Relaxed surfaces of Nb2S3Se3 (P-1)

Miller indices refer to the conventional cell with roughly a = 5.1 Å, b = 6.9 Å, c = 9.6 Å, alpha = 90.0°, beta = 97.5°, gamma = 90.0°. A slab's termination, or an adsorbate's site, needn't be the most stable one. Unless it was free, the lattice is the bulk crystal's, which may come from another functional.

A (10-1) slab (12 Nb, 18 S and 18 Se atoms), relaxed in r2SCAN:
48
Lattice="6.9055 0 0 0.0504 10.531 0 0 0 27.0585" pbc="T T F"
S 6.033 2.929 7.218
Se 2.584 2.699 7.272
Se 4.307 8.536 7.658
Se 0.859 8.635 7.709
S 2.579 5.815 7.793
S 6.039 5.882 7.765
Nb 0.803 4.145 8.492
Nb 4.363 4.152 8.491
Nb 2.588 7.726 9.522
Nb 6.032 7.744 9.525
S 0.864 9.61 9.667
Se 4.304 9.786 9.675
Se 2.584 3.15 10.187
Se 6.033 3.281 10.291
S 0.851 6.108 10.368
S 4.316 6.11 10.375
S 2.585 7.997 12.201
S 6.039 7.995 12.218
Se 4.265 0.313 12.268
Se 0.812 0.366 12.299
Se 2.583 4.226 12.483
S 6.037 4.427 12.652
Nb 0.872 6.277 12.972
Nb 4.297 6.278 12.974
Nb 2.603 10.044 14.085
Nb 6.028 10.046 14.086
S 0.813 1.365 14.407
Se 4.267 1.566 14.575
Se 6.037 5.426 14.759
Se 2.584 5.478 14.791
S 0.861 8.328 14.84
S 4.315 8.326 14.857
S 2.584 10.213 16.684
S 6.049 10.215 16.691
Se 0.817 2.51 16.768
Se 4.266 2.641 16.872
Se 2.596 6.537 17.384
S 6.036 6.713 17.392
Nb 0.868 8.579 17.534
Nb 4.312 8.596 17.536
Nb 2.487 1.64 18.568
Nb 6.047 1.647 18.566
Se 6.041 7.688 19.349
S 0.861 10.441 19.294
S 4.321 10.507 19.266
Se 2.593 7.787 19.401
S 0.817 2.863 19.841
Se 4.266 3.093 19.786

A (10-2) slab (12 Nb, 18 S and 18 Se atoms), relaxed in r2SCAN:
48
Lattice="6.9055 0 0 0.0318 13.3334 0 0 0 26.3584" pbc="T T F"
Se 4.324 4.932 7.563
Se 0.877 5.04 7.578
S 2.598 2.437 8.64
S 6.056 2.492 8.588
Se 4.321 6.813 9.019
S 0.883 6.641 9.066
S 6.081 12.869 9.097
Se 2.632 12.667 9.255
Nb 2.608 4.83 9.594
Nb 6.048 4.849 9.589
Nb 0.817 1.119 9.878
Nb 4.383 1.123 9.875
S 0.867 3.617 10.953
S 4.336 3.621 10.96
Se 4.333 8.739 11.047
Se 0.882 8.807 11.057
Se 2.599 0.804 11.811
Se 6.053 0.951 11.858
S 2.603 6.038 11.997
S 6.058 6.043 12.016
S 0.882 10.468 12.658
Se 4.336 10.723 12.755
Nb 2.623 8.626 13.031
Nb 6.045 8.629 13.031
Nb 0.892 4.704 13.327
Nb 4.315 4.707 13.327
Se 2.601 2.61 13.604
S 6.055 2.865 13.7
S 0.88 7.291 14.343
S 4.335 7.295 14.361
Se 0.885 12.383 14.501
Se 4.338 12.529 14.548
Se 6.055 4.526 15.302
Se 2.605 4.594 15.311
S 2.601 9.712 15.399
S 6.07 9.716 15.405
Nb 2.554 12.21 16.483
Nb 6.12 12.215 16.481
Nb 0.889 8.484 16.769
Nb 4.33 8.504 16.765
Se 4.306 0.666 17.103
S 0.856 0.464 17.261
Se 2.616 6.52 17.339
S 6.054 6.692 17.292
S 4.34 10.897 17.718
S 0.881 10.842 17.771
Se 6.061 8.293 18.78
Se 2.613 8.402 18.795

A (100) slab (12 Nb, 18 S and 18 Se atoms), relaxed in r2SCAN:
48
Lattice="6.9055 0 0 0.069 9.8213 0 0 0 30.5022" pbc="T T F"
Se 2.589 2.904 7.016
S 6.039 3.092 7.113
Nb 0.811 3.363 8.844
Nb 4.365 3.369 8.847
S 2.584 5.132 9.234
S 6.044 5.201 9.244
Se 2.589 1.559 9.635
Se 6.039 1.61 9.812
Se 4.312 7.43 10.687
Se 0.863 7.479 10.782
S 0.857 3.877 11.496
S 4.319 3.875 11.503
Nb 2.591 5.69 11.744
Nb 6.037 5.702 11.752
Se 2.587 1.1 12.125
S 6.038 1.179 12.353
S 0.867 7.142 12.949
Se 4.309 7.27 13.062
Nb 0.866 2.493 13.709
Nb 4.307 2.495 13.712
S 2.585 4.341 14.077
S 6.042 4.336 14.088
Se 2.586 0.79 14.731
Se 6.038 0.766 14.683
Se 4.314 6.634 15.772
Se 0.862 6.658 15.82
S 0.858 3.088 16.414
S 4.315 3.083 16.426
Nb 2.593 4.929 16.791
Nb 6.034 4.931 16.794
Se 2.591 0.155 17.44
S 6.033 0.282 17.553
S 0.862 6.245 18.149
Se 4.313 6.324 18.377
Nb 0.863 1.722 18.75
Nb 4.309 1.734 18.758
S 2.581 3.549 19
S 6.044 3.547 19.006
Se 6.106 9.766 19.72
Se 2.657 9.815 19.815
Se 0.861 5.814 20.69
Se 4.311 5.865 20.867
S 0.856 2.223 21.258
S 4.316 2.292 21.269
Nb 2.535 4.055 21.655
Nb 6.089 4.061 21.658
S 0.861 4.332 23.389
Se 4.311 4.52 23.486

A (101) slab (12 Nb, 18 S and 18 Se atoms), relaxed in r2SCAN:
48
Lattice="6.9055 0 0 0.0877 11.5951 0 0 0 30.6918" pbc="T T F"
Se 2.594 1.697 7.571
S 6.043 1.782 7.733
Nb 0.82 1.322 9.42
Nb 4.365 1.326 9.426
Se 2.681 10.951 9.36
Se 6.131 10.915 9.54
S 2.588 2.761 10.529
S 6.049 2.808 10.564
Se 2.678 9.461 11.398
S 6.129 9.456 11.623
S 0.863 0.64 12.024
S 4.322 0.637 12.031
Se 4.318 4.191 12.835
Se 0.868 4.194 12.934
Nb 2.594 2.166 13.031
Nb 6.044 2.171 13.042
Nb 0.952 10.035 13.424
Nb 4.4 10.036 13.427
Se 2.675 8.06 13.615
Se 6.127 8.062 13.574
S 2.674 11.54 14.554
S 6.131 11.534 14.562
S 0.87 2.947 14.747
Se 4.316 3 14.902
Se 2.671 6.347 15.79
S 6.117 6.4 15.944
S 0.944 9.408 16.13
S 4.401 9.402 16.138
Se 0.86 1.285 17.118
Se 4.312 1.286 17.076
Nb 2.675 10.906 17.265
Nb 6.123 10.907 17.268
Nb 0.943 7.176 17.65
Nb 4.394 7.181 17.661
Se 6.119 5.153 17.758
Se 2.67 5.156 17.856
S 2.666 8.71 18.661
S 6.125 8.707 18.667
S 0.946 11.486 19.069
Se 4.398 11.481 19.294
S 0.939 6.538 20.127
S 4.399 6.586 20.163
Se 0.944 10.027 21.152
Nb 2.623 8.021 21.265
Nb 6.167 8.025 21.271
Se 4.394 9.991 21.332
S 0.945 7.565 22.959
Se 4.394 7.65 23.121
